Relaxed point defects in CdZnO2 (R-3m)

Each is one defect in a periodic cell, named by the atoms that it adds and removes. Nearby atoms may have rearranged, and its site needn't be the most stable one. Unless it was free, the lattice is the bulk crystal's, which may come from another functional.

Cd in place of one O atom (Cd16O29Zn15, charge +2), loosely relaxed in r2SCAN:
60
Lattice="4.7386 -8.2074 0 -3.159 -7.2955 5.2347 -7.8976 -0.9119 -5.2347" pbc="T T T"
Cd -3.162 -9.119 -5.228
O -6.295 -5.466 -3.768
O -4.709 -8.24 -3.705
O -1.631 -8.222 -3.66
O -7.906 -2.673 -3.696
Zn -5.221 -10.326 -2.704
Zn -3.085 -6.773 -2.654
Zn -5.881 -2.014 -2.688
Zn -6.302 -7.303 -2.628
Zn 0.013 -7.291 -2.599
Zn -7.9 -4.55 -2.623
Zn -4.736 -4.562 -2.639
Cd -3.227 -9.13 -2.085
O -4.741 -11.864 -1.479
O -6.332 -9.123 -1.506
O 0.015 -9.131 -1.459
O -7.878 -6.384 -1.465
O -4.702 -6.37 -1.462
O -3.167 -3.665 -1.505
O -6.313 -3.64 -1.487
O -1.553 -6.338 -1.438
Cd -6.276 -10.913 -0.051
Cd -4.72 -13.699 -0.024
Cd -0.055 -11.001 -0.011
Cd -7.899 -8.19 -0.027
Cd -1.582 -8.206 0.042
Cd 1.576 -8.199 -0.01
Cd -6.321 -5.485 0.001
Cd 0.01 -5.463 0.03
Cd -3.148 -5.444 0.046
Cd -1.572 -2.751 -0.02
Cd -3.162 -10.961 0.058
Cd -4.739 -8.175 0.068
O -6.307 -12.663 1.328
O -7.81 -10.082 1.34
O 1.458 -10.124 1.307
O -0.008 -7.314 1.449
O -3.183 -12.77 1.46
O -0.036 -12.821 1.469
O -4.709 -10.001 1.479
O -1.602 -10.037 1.477
O -6.344 -7.329 1.451
O -3.147 -7.269 1.499
O -1.58 -4.532 1.479
Zn 1.508 -11.974 2.625
Zn -1.57 -11.869 2.635
Zn -4.667 -11.749 2.636
Zn -6.212 -9.116 2.643
Zn -3.144 -9.082 2.634
Zn -0.124 -9.127 2.621
Zn -4.743 -6.396 2.642
Zn -1.574 -6.375 2.624
O 0.018 -10.945 3.738
O -1.586 -13.69 3.782
O 1.583 -13.689 3.814
O -3.135 -10.927 3.8
O -4.73 -8.201 3.803
O -1.582 -8.196 3.811
Cd -0.013 -12.769 5.217
Cd -1.576 -10.044 5.219

Cd in place of one O atom (Cd16O29Zn15, charge +4), loosely relaxed in r2SCAN:
60
Lattice="4.7386 -8.2074 0 -3.159 -7.2955 5.2347 -7.8976 -0.9119 -5.2347" pbc="T T T"
O -4.686 -8.022 -3.812
O -6.28 -5.422 -3.763
O -3.113 -5.398 -3.826
O -7.762 -2.739 -3.795
O -4.685 -2.704 -3.802
O -1.71 -8.258 -3.607
Zn -1.31 -10.087 -2.682
Zn -3.078 -6.986 -2.702
Zn -6.266 -7.251 -2.643
Zn -0.002 -7.282 -2.602
Zn -7.844 -4.539 -2.638
Zn -4.728 -4.55 -2.612
Zn -3.109 -1.787 -2.534
Cd -3.984 -9.536 -2.445
Zn -6.03 -10.951 -2.266
O -4.654 -6.419 -1.456
O -6.296 -3.573 -1.471
O -3.111 -3.633 -1.522
O -4.528 -11.765 -1.385
O -6.056 -9.126 -1.398
O -0.05 -9.07 -1.434
O -7.84 -6.392 -1.443
O -1.555 -6.375 -1.433
Cd -3.121 -5.426 -0.051
Cd -4.699 -13.683 -0.003
Cd -7.859 -13.583 -0.046
Cd -9.385 -10.957 -0.036
Cd 0.007 -10.973 -0.045
Cd -7.868 -8.186 -0.014
Cd -1.538 -8.15 -0.005
Cd 1.631 -8.107 -0.004
Cd -6.326 -5.477 -0.026
Cd 0.041 -5.434 0.025
Cd -1.517 -2.708 0
Cd -3.088 -10.978 0.109
Cd -4.714 -8.096 0.137
Cd -6.223 -10.858 0.257
O 1.529 -9.974 1.167
O -0.083 -12.84 1.423
O -1.612 -10.007 1.412
O -3.087 -7.257 1.437
O -3.184 -12.786 1.486
O -4.614 -9.945 1.483
O -6.366 -7.322 1.488
O 0.031 -7.26 1.497
O -1.585 -4.513 1.488
Zn 1.461 -12.337 2.488
Zn -0.291 -8.994 2.479
Zn -1.592 -11.88 2.609
Zn -4.819 -6.442 2.641
Zn -1.507 -6.359 2.628
Zn -4.652 -11.793 2.67
Zn -3.156 -9.078 2.657
O 0.182 -10.884 3.645
O 1.658 -13.724 3.822
O -1.532 -13.628 3.786
O -3.075 -10.925 3.791
O -4.705 -8.174 3.763
O -1.527 -8.192 3.808
Cd -3.134 -7.29 5.205

Cd in place of one O atom (Cd16O29Zn15, charge +3, atomic moments summing to 0.7 μB), loosely relaxed in r2SCAN:
60
Lattice="4.7386 -8.2074 0 -3.159 -7.2955 5.2347 -7.8976 -0.9119 -5.2347" pbc="T T T"
O -4.681 -8.061 -3.792
O -6.284 -5.44 -3.78
O -3.122 -5.402 -3.821
O -7.762 -2.723 -3.772
O -4.677 -2.716 -3.799
O -1.646 -8.219 -3.666
Zn -1.305 -10.087 -2.684
Zn -3.065 -6.987 -2.697
Zn -6.269 -7.266 -2.64
Zn -4.728 -4.555 -2.606
Zn -7.849 -4.538 -2.636
Zn -3.104 -1.791 -2.536
Zn -5.996 -10.874 -2.306
Cd -3.863 -9.476 -2.305
O -0.026 -9.077 -1.452
O -7.85 -6.39 -1.47
O -4.666 -6.396 -1.46
O -6.287 -3.604 -1.467
O -3.107 -3.643 -1.507
O -4.588 -11.809 -1.386
O -6.183 -9.104 -1.421
O -1.542 -6.362 -1.446
Cd -1.596 -8.194 -0.053
Cd -4.697 -13.687 -0.004
Cd -7.86 -13.599 -0.037
Cd -9.39 -10.952 -0.027
Cd -0.002 -10.974 -0.043
Cd -11.051 -8.207 0
Cd -7.878 -8.179 -0.008
Cd 1.621 -8.114 -0.005
Cd -6.32 -5.479 -0.027
Cd -3.122 -5.437 -0.037
Cd 0.03 -5.448 0.021
Cd -1.501 -2.71 0.002
Cd -3.099 -10.952 0.086
Cd -4.706 -8.125 0.107
Cd -6.231 -10.875 0.224
O 1.548 -9.995 1.137
O -0.058 -12.83 1.435
O -1.596 -10.022 1.443
O -3.165 -12.768 1.473
O -4.644 -9.964 1.498
O -6.338 -7.311 1.469
O -3.094 -7.257 1.455
O -0.002 -7.279 1.464
O -1.582 -4.517 1.488
Zn 1.484 -12.295 2.522
Zn -0.304 -8.977 2.51
Zn -3.137 -14.573 2.629
Zn -1.58 -11.864 2.606
Zn -4.787 -6.439 2.635
Zn -1.529 -6.365 2.619
Zn -4.651 -11.791 2.664
Zn -3.166 -9.077 2.653
O 0.202 -10.875 3.657
O 1.632 -13.727 3.829
O -1.532 -13.626 3.777
O -3.074 -10.924 3.798
O -4.71 -8.176 3.768
O -1.562 -8.187 3.819

Zn in place of one O atom (Cd15O29Zn16, charge +2), loosely relaxed in r2SCAN:
60
Lattice="4.7386 -8.2074 0 -3.159 -7.2955 5.2347 -7.8976 -0.9119 -5.2347" pbc="T T T"
O -3.164 -5.393 -3.867
O -4.68 -2.781 -3.859
O -6.298 -5.472 -3.752
O -4.653 -8.263 -3.62
O -1.677 -8.244 -3.596
O -7.895 -2.6 -3.61
Zn -5.176 -10.29 -2.611
Zn -6.324 -7.298 -2.601
Zn 0.021 -7.289 -2.59
Zn -3.111 -6.801 -2.585
Zn -7.908 -4.558 -2.599
Zn -4.734 -4.559 -2.609
Zn -5.904 -2.023 -2.61
Zn -3.196 -9.113 -2.377
O -6.357 -9.115 -1.473
O -6.309 -3.661 -1.451
O -3.153 -3.652 -1.492
O -4.758 -11.882 -1.445
O 0.037 -9.131 -1.443
O -7.901 -6.392 -1.45
O -4.723 -6.35 -1.431
O -1.548 -6.325 -1.426
Cd -4.725 -13.698 0.012
Cd -0.023 -10.993 0.02
Cd -6.302 -10.924 -0.016
Cd -3.163 -10.894 -0.034
Cd -7.905 -8.191 0.005
Cd -4.681 -8.219 -0.039
Cd -1.623 -8.23 -0.041
Cd 1.581 -8.198 0.015
Cd -6.328 -5.484 0.026
Cd 0.011 -5.468 0.037
Cd 3.144 -5.478 -0.006
Cd -1.566 -2.735 0.002
Cd 1.577 -2.744 0.004
Cd -3.145 -5.432 0.062
O 1.502 -10.095 1.362
O -6.323 -7.338 1.436
O -0.015 -7.326 1.439
O -3.184 -12.75 1.457
O -0.023 -12.807 1.487
O -4.706 -10.001 1.46
O -1.604 -10.033 1.456
O -3.146 -7.281 1.482
O -1.568 -4.514 1.488
Zn 1.514 -11.958 2.649
Zn -1.582 -11.858 2.624
Zn -4.659 -11.747 2.629
Zn -6.204 -9.107 2.627
Zn -3.143 -9.091 2.62
Zn -0.124 -9.122 2.614
Zn -4.748 -6.403 2.618
Zn -1.57 -6.388 2.613
O -1.58 -13.695 3.792
O 1.583 -13.688 3.82
O -3.136 -10.913 3.816
O 0.001 -10.94 3.754
O -4.731 -8.2 3.813
O -1.583 -8.2 3.818
Cd -3.16 -7.293 5.21

Zn in place of one O atom (Cd15O29Zn16, charge +4), loosely relaxed in r2SCAN:
60
Lattice="4.7386 -8.2074 0 -3.159 -7.2955 5.2347 -7.8976 -0.9119 -5.2347" pbc="T T T"
O -4.877 -8.009 -4.005
O -3.15 -5.319 -3.841
O -4.725 -2.686 -3.85
O -6.347 -5.36 -3.746
O -3.317 -10.748 -3.589
O -2.008 -8.263 -3.403
Zn -1.396 -10.123 -2.658
Zn -3.85 -8.946 -2.725
Zn -6.26 -7.284 -2.662
Zn -5.177 -10.913 -2.62
Zn -7.847 -4.632 -2.552
Zn -4.733 -4.512 -2.645
Zn 0.031 -7.27 -2.527
Zn -2.98 -6.698 -2.519
O -5.519 -9.196 -1.578
O -0.078 -9.09 -1.454
O -4.649 -6.374 -1.464
O -6.311 -3.594 -1.483
O -3.132 -3.643 -1.512
O -7.788 -6.488 -1.411
O -4.552 -12.053 -1.263
O -1.496 -6.345 -1.295
Cd -7.87 -13.556 -0.059
Cd -0.029 -11.005 -0.055
Cd -1.567 -2.738 -0.052
Cd -9.449 -10.952 -0.012
Cd -6.251 -10.87 -0.009
Cd -7.831 -8.241 -0.038
Cd 1.556 -8.188 -0.034
Cd -6.334 -5.475 0.007
Cd -4.746 -13.815 0.09
Cd -3.141 -11.004 0.062
Cd -1.529 -8.183 0.058
Cd -4.683 -8.09 0.14
Cd -3.127 -5.397 0.068
Cd 0.056 -5.449 0.082
O 1.406 -10.023 1.292
O -1.656 -10.051 1.415
O -4.696 -9.981 1.437
O -3.24 -12.848 1.514
O -0.081 -12.838 1.465
O -6.404 -7.334 1.473
O -3.112 -7.284 1.468
O -1.604 -4.443 1.518
O 0.001 -7.314 1.567
Zn -0.12 -9.186 2.505
Zn 1.424 -12.146 2.614
Zn -1.63 -11.904 2.618
Zn -4.656 -11.706 2.607
Zn -6.29 -9.117 2.63
Zn -3.149 -9.108 2.617
Zn -1.518 -6.387 2.636
Zn -4.79 -6.421 2.663
O 0.166 -10.877 3.694
O -4.729 -8.222 3.745
O 1.666 -13.753 3.782
O -1.552 -13.641 3.775
O -3.1 -10.917 3.789
O -1.483 -8.246 3.825
Cd -3.161 -7.33 5.133

Zn in place of one O atom (Cd15O29Zn16, charge +3, atomic moments summing to 0.7 μB), loosely relaxed in r2SCAN:
60
Lattice="4.7386 -8.2074 0 -3.159 -7.2955 5.2347 -7.8976 -0.9119 -5.2347" pbc="T T T"
O -4.782 -8.06 -3.878
O -6.344 -5.379 -3.763
O -3.15 -5.337 -3.838
O -4.746 -2.702 -3.84
O -3.334 -10.732 -3.558
O -1.842 -8.227 -3.528
Zn -5.221 -10.825 -2.593
Zn -1.381 -10.096 -2.645
Zn -6.273 -7.305 -2.647
Zn 0.04 -7.268 -2.563
Zn -2.991 -6.761 -2.56
Zn -7.86 -4.614 -2.565
Zn -4.734 -4.517 -2.639
Zn -3.757 -8.992 -2.524
O -5.844 -9.182 -1.544
O -0.026 -9.09 -1.463
O -4.661 -6.353 -1.47
O -6.311 -3.607 -1.49
O -3.137 -3.637 -1.5
O -7.806 -6.471 -1.441
O -1.496 -6.316 -1.353
O -4.6 -12.032 -1.28
Cd -0.038 -11.002 -0.05
Cd -7.872 -13.611 -0.026
Cd -6.277 -10.886 0.016
Cd -3.151 -10.938 0.021
Cd -7.826 -8.235 -0.04
Cd -1.582 -8.21 -0.014
Cd 1.585 -8.167 -0.009
Cd -6.324 -5.472 -0.002
Cd -3.128 -5.419 0.048
Cd -1.57 -2.731 -0.038
Cd -4.723 -13.799 0.074
Cd -4.664 -8.137 0.081
Cd 0.042 -5.457 0.063
O 1.408 -10.02 1.284
O -1.639 -10.054 1.435
O -6.364 -7.333 1.45
O -3.193 -12.801 1.49
O -0.055 -12.84 1.455
O -4.708 -9.99 1.46
O -3.111 -7.284 1.473
O -0.021 -7.314 1.506
O -1.604 -4.451 1.514
Zn -0.117 -9.168 2.513
Zn 1.436 -12.141 2.625
Zn -1.603 -11.887 2.614
Zn -4.655 -11.727 2.617
Zn -6.281 -9.11 2.634
Zn -3.146 -9.105 2.615
Zn -4.768 -6.428 2.644
Zn -1.53 -6.401 2.628
O 0.133 -10.914 3.7
O 1.643 -13.756 3.792
O -1.541 -13.654 3.782
O -3.105 -10.91 3.804
O -4.717 -8.214 3.767
O -1.491 -8.241 3.821
Cd -1.551 -10.043 5.217
Cd -3.151 -7.324 5.182

One O vacancy (Cd32O63Zn32, charge +2), relaxed in r2SCAN:
127
Lattice="-12.6361 0 0 -6.3181 -10.9432 0 -6.3181 -3.6477 10.4695" pbc="T T T"
Cd -18.954 -10.938 0.015
Cd -12.635 -10.938 0.003
Cd -14.214 -8.203 0.016
Cd -11.06 -8.203 0.016
Cd -12.637 -5.471 0.015
Cd -9.479 -5.469 0.001
Cd -3.157 -5.468 0.001
O -6.318 -7.261 1.432
O -7.895 -4.556 1.45
O -4.742 -4.554 1.448
O -9.454 -1.835 1.432
O -6.319 -1.825 1.443
O -3.182 -1.834 1.432
O -14.236 -10.043 1.472
O -11.034 -10.042 1.473
O -15.82 -7.301 1.471
O -12.637 -7.291 1.471
O -9.454 -7.302 1.471
O -14.218 -4.528 1.472
O -11.055 -4.529 1.471
O -17.43 -10.058 1.556
O -7.839 -10.058 1.557
O -12.636 -1.751 1.56
Zn -6.319 -8.963 2.536
Zn -10.927 -0.984 2.536
Zn -1.708 -0.982 2.535
Zn -15.803 -9.119 2.633
Zn -12.637 -9.111 2.626
Zn -9.468 -9.117 2.635
Zn -14.215 -6.38 2.626
Zn -11.059 -6.379 2.626
Zn -7.899 -6.346 2.604
Zn -4.737 -6.343 2.601
Zn -9.447 -3.665 2.601
Zn -3.19 -3.665 2.599
Zn -12.636 -3.634 2.635
Zn -6.318 -3.641 2.595
Zn -7.861 -0.925 2.598
Zn -4.776 -0.924 2.597
O -15.882 -10.949 3.795
O -12.636 -10.944 3.77
O -9.391 -10.949 3.795
O -17.425 -8.28 3.798
O -7.849 -8.276 3.799
O -14.233 -8.214 3.783
O -11.041 -8.213 3.782
O -15.801 -5.467 3.77
O -12.637 -5.452 3.78
O -9.471 -5.466 3.769
O -6.317 -5.476 3.763
O -14.178 -2.655 3.797
O -11.093 -2.657 3.797
O -7.905 -2.727 3.763
O -4.729 -2.726 3.762
Cd -14.213 -10.034 5.232
Cd -11.059 -10.033 5.231
Cd -15.799 -7.286 5.233
Cd -12.636 -7.29 5.227
Cd -9.475 -7.285 5.233
Cd -6.318 -7.271 5.249
Cd -14.222 -4.557 5.231
Cd -11.051 -4.557 5.231
Cd -7.891 -4.551 5.238
Cd -4.745 -4.55 5.238
Cd -9.459 -1.831 5.248
Cd -6.318 -1.827 5.238
Cd -3.177 -1.829 5.249
Cd -17.349 -10.016 5.283
Cd -7.923 -10.015 5.281
Cd -12.635 -1.848 5.28
O -20.505 -11.836 6.657
O -17.402 -11.836 6.657
O -14.218 -11.846 6.696
O -11.055 -11.846 6.696
O -18.954 -9.148 6.654
O -15.793 -9.112 6.693
O -12.636 -9.117 6.684
O -9.48 -9.112 6.693
O -17.373 -6.379 6.697
O -14.219 -6.376 6.682
O -11.054 -6.375 6.682
O -7.899 -6.379 6.697
O -15.791 -3.641 6.696
O -12.637 -3.645 6.692
O -9.481 -3.642 6.697
O -6.318 -3.64 6.701
Zn -14.211 -8.197 7.835
Zn -11.062 -8.196 7.835
Zn -12.637 -5.471 7.835
Zn -14.212 -13.673 7.853
Zn -11.061 -13.672 7.853
Zn -18.955 -10.94 7.887
Zn -15.775 -10.923 7.871
Zn -12.637 -10.924 7.854
Zn -9.496 -10.923 7.87
Zn -17.353 -8.189 7.869
Zn -7.919 -8.189 7.869
Zn -15.785 -5.47 7.854
Zn -9.488 -5.47 7.854
Zn -6.318 -5.456 7.854
Zn -14.214 -2.756 7.873
Zn -11.059 -2.757 7.872
O -22.105 -12.758 9.009
O -18.955 -12.764 9.012
O -15.805 -12.758 9.008
O -12.637 -12.763 9.035
O -20.534 -10.027 9.01
O -17.375 -10.027 9.009
O -14.216 -10.026 9.009
O -11.056 -10.025 9.008
O -18.954 -7.3 9.008
O -15.797 -7.293 9.009
O -12.637 -7.291 8.982
O -9.476 -7.292 9.009
O -17.375 -4.555 9.036
O -14.214 -4.557 9.01
O -11.058 -4.556 9.01
O -7.898 -4.555 9.036
Cd -12.637 -9.103 10.445
Cd -14.208 -6.388 10.445
Cd -11.064 -6.385 10.444
Cd -22.107 -14.577 10.46
Cd -15.801 -14.576 10.46
Cd -23.681 -11.851 10.458
Cd -14.228 -11.852 10.459
Cd -20.528 -6.389 10.459
Cd -17.38 -6.39 10.459

One Cd vacancy (Cd31O64Zn32, charge -2), relaxed in r2SCAN:
127
Lattice="-12.6361 0 0 -6.3181 -10.9432 0 -6.3181 -3.6477 10.4695" pbc="T T T"
Cd -7.834 -8.317 0
Cd -4.801 -8.317 -0.001
Cd -9.476 -5.471 0
Cd -6.317 -5.491 0.003
Cd -3.158 -5.471 0
Cd -7.914 -2.725 0.004
Cd -4.721 -2.726 0.004
Cd -11.119 -2.626 0
Cd -1.516 -2.626 0
Cd -9.603 0.001 -0.001
Cd -6.317 0 0
Cd -3.032 -0.001 0.001
O -14.216 -10.04 1.44
O -11.055 -10.04 1.441
O -15.803 -7.291 1.441
O -12.635 -7.294 1.447
O -9.468 -7.291 1.441
O -14.222 -4.552 1.441
O -11.049 -4.552 1.441
O -6.317 -7.3 1.462
O -7.894 -4.557 1.455
O -4.741 -4.557 1.456
O -9.481 -1.82 1.461
O -6.318 -1.826 1.456
O -3.155 -1.821 1.462
O -17.307 -9.992 1.553
O -7.963 -9.992 1.553
O -12.636 -1.898 1.552
Zn -20.478 -11.822 2.563
Zn -17.431 -11.821 2.56
Zn -14.236 -11.845 2.607
Zn -11.036 -11.845 2.607
Zn -18.954 -9.185 2.561
Zn -15.799 -9.122 2.623
Zn -12.635 -9.13 2.593
Zn -9.472 -9.121 2.623
Zn -17.376 -6.406 2.607
Zn -14.224 -6.378 2.593
Zn -11.047 -6.378 2.593
Zn -7.895 -6.406 2.607
Zn -15.776 -3.635 2.607
Zn -12.635 -3.641 2.623
Zn -9.495 -3.634 2.607
Zn -6.317 -3.647 2.611
O -15.783 -10.953 3.803
O -9.488 -10.953 3.802
O -18.954 -10.944 3.806
O -12.635 -10.937 3.766
O -17.376 -8.193 3.802
O -14.213 -8.207 3.769
O -11.058 -8.206 3.769
O -7.895 -8.193 3.802
O -15.789 -5.475 3.766
O -12.635 -5.475 3.769
O -9.482 -5.475 3.766
O -6.317 -5.466 3.764
O -14.228 -2.741 3.802
O -11.042 -2.741 3.802
O -7.892 -2.739 3.764
O -4.743 -2.739 3.765
Cd -12.636 -12.762 5.228
Cd -17.369 -10.028 5.241
Cd -14.214 -10.029 5.235
Cd -11.057 -10.029 5.235
Cd -7.901 -10.028 5.241
Cd -15.792 -7.295 5.235
Cd -12.635 -7.295 5.235
Cd -9.479 -7.295 5.235
Cd -6.317 -7.295 5.234
Cd -17.369 -4.562 5.228
Cd -14.214 -4.561 5.235
Cd -11.057 -4.561 5.234
Cd -7.902 -4.562 5.228
Cd -12.635 -1.829 5.241
Cd -9.476 -1.823 5.235
Cd -3.158 -1.824 5.235
O -20.528 -11.851 6.704
O -17.379 -11.851 6.705
O -14.228 -11.849 6.667
O -11.042 -11.849 6.667
O -18.953 -9.124 6.705
O -15.789 -9.115 6.704
O -12.635 -9.116 6.7
O -9.482 -9.115 6.703
O -17.376 -6.397 6.667
O -14.212 -6.384 6.7
O -11.058 -6.384 6.7
O -7.895 -6.397 6.667
O -12.635 -3.654 6.703
O -15.783 -3.638 6.667
O -9.488 -3.637 6.667
O -6.317 -3.647 6.663
Zn -12.635 -10.95 7.847
Zn -15.798 -5.468 7.847
Zn -9.472 -5.469 7.846
Zn -15.776 -10.956 7.862
Zn -9.494 -10.956 7.863
Zn -18.953 -10.943 7.859
Zn -17.376 -8.184 7.862
Zn -14.224 -8.213 7.877
Zn -11.046 -8.213 7.876
Zn -7.894 -8.184 7.862
Zn -12.635 -5.461 7.876
Zn -6.317 -5.406 7.908
Zn -7.839 -2.769 7.91
Zn -4.793 -2.768 7.906
Zn -14.235 -2.745 7.863
Zn -11.035 -2.745 7.862
O -12.635 -12.693 8.917
O -17.307 -4.598 8.917
O -7.964 -4.599 8.917
O -22.116 -12.77 9.007
O -18.953 -12.764 9.014
O -15.79 -12.77 9.008
O -20.529 -10.033 9.014
O -17.376 -10.033 9.014
O -14.222 -10.038 9.028
O -11.048 -10.038 9.028
O -18.953 -7.29 9.008
O -15.803 -7.299 9.028
O -12.635 -7.296 9.023
O -9.468 -7.3 9.029
O -14.216 -4.55 9.028
O -11.055 -4.55 9.029
Cd -20.55 -11.865 10.466
Cd -17.357 -11.865 10.466
Cd -18.954 -9.099 10.466
